Relaxed point defects in Sc16Pt7Ge8 (Pm)

Each is one defect in a periodic cell, named by the atoms that it adds and removes. Nearby atoms may have rearranged, and its site needn't be the most stable one. Unless it was free, the lattice is the bulk crystal's, which may come from another functional.

One interstitial H atom (Ge16HPt14Sc32, net moment 1 μB), relaxed in r2SCAN with the lattice free:
63
Lattice="-0.0057 -8.33 -0.0021 -4.9364 4.1649 13.4222 -0.9995 -16.6671 -26.8646" pbc="T T T"
Sc -0.937 -20.846 -23.957
Sc -0.921 -16.69 -23.958
Pt -0.837 -18.77 -22.147
Pt -0.849 -14.609 -22.128
Sc -2.002 -20.841 -20.716
Sc -1.997 -16.695 -20.715
Ge -2.259 -14.603 -18.751
Ge -2.271 -18.77 -18.695
Sc -3.449 -16.642 -17.151
Sc -3.454 -20.901 -17.148
Pt -3.347 -18.775 -15.404
Pt -3.377 -14.61 -15.288
Ge -1.762 -16.683 -14.684
Ge -1.754 -12.548 -14.701
Sc -4.528 -16.726 -13.934
Sc -4.517 -12.487 -13.923
Sc -1.94 -10.474 -12.951
Sc -1.954 -14.637 -12.786
Ge -4.603 -18.758 -11.964
Ge -4.667 -14.598 -12.031
H -2.06 -15.772 -11.107
Sc -2.983 -14.645 -9.662
Sc -3.051 -10.461 -9.581
Pt -0.37 -10.42 -8.867
Pt -0.362 -6.254 -8.521
Ge -4.149 -12.536 -8.159
Ge -4.145 -8.359 -8.165
Sc -1.53 -12.429 -7.296
Sc -1.522 -8.435 -7.287
Sc -4.418 -14.611 -6.135
Sc -4.424 -10.435 -6.135
Ge -1.756 -6.269 -5.373
Ge -1.777 -10.433 -5.299
Pt -5.582 -12.518 -4.75
Pt -5.584 -8.361 -4.737
Sc -2.935 -12.503 -3.745
Sc -2.937 -8.369 -3.738
Sc -5.497 -10.446 -2.916
Sc -5.477 -6.268 -2.939
Pt -2.824 -6.268 -1.953
Pt -2.854 -10.433 -1.881
Ge -1.221 -8.331 -1.356
Ge -1.22 -4.203 -1.361
Sc -4.017 -8.289 -0.563
Sc -4.012 -4.245 -0.56
Sc -1.389 -6.258 0.608
Sc -1.37 -2.1 0.587
Ge -4.159 -10.422 1.264
Ge -4.313 -6.254 1.509
Pt -2.571 -8.342 1.934
Pt -2.573 -4.177 1.944
Sc -5.215 -8.485 3.003
Sc -5.247 -3.995 2.987
Sc -2.462 -6.265 3.771
Sc -2.479 -2.094 3.78
Ge -3.665 -4.191 5.357
Ge -3.662 -0.002 5.375
Sc -3.931 -6.261 7.282
Sc -3.9 -2.106 7.353
Pt -5.096 -4.2 8.693
Pt -5.09 -0.006 8.687
Sc -4.975 -2.102 10.47
Sc -4.997 2.06 10.508
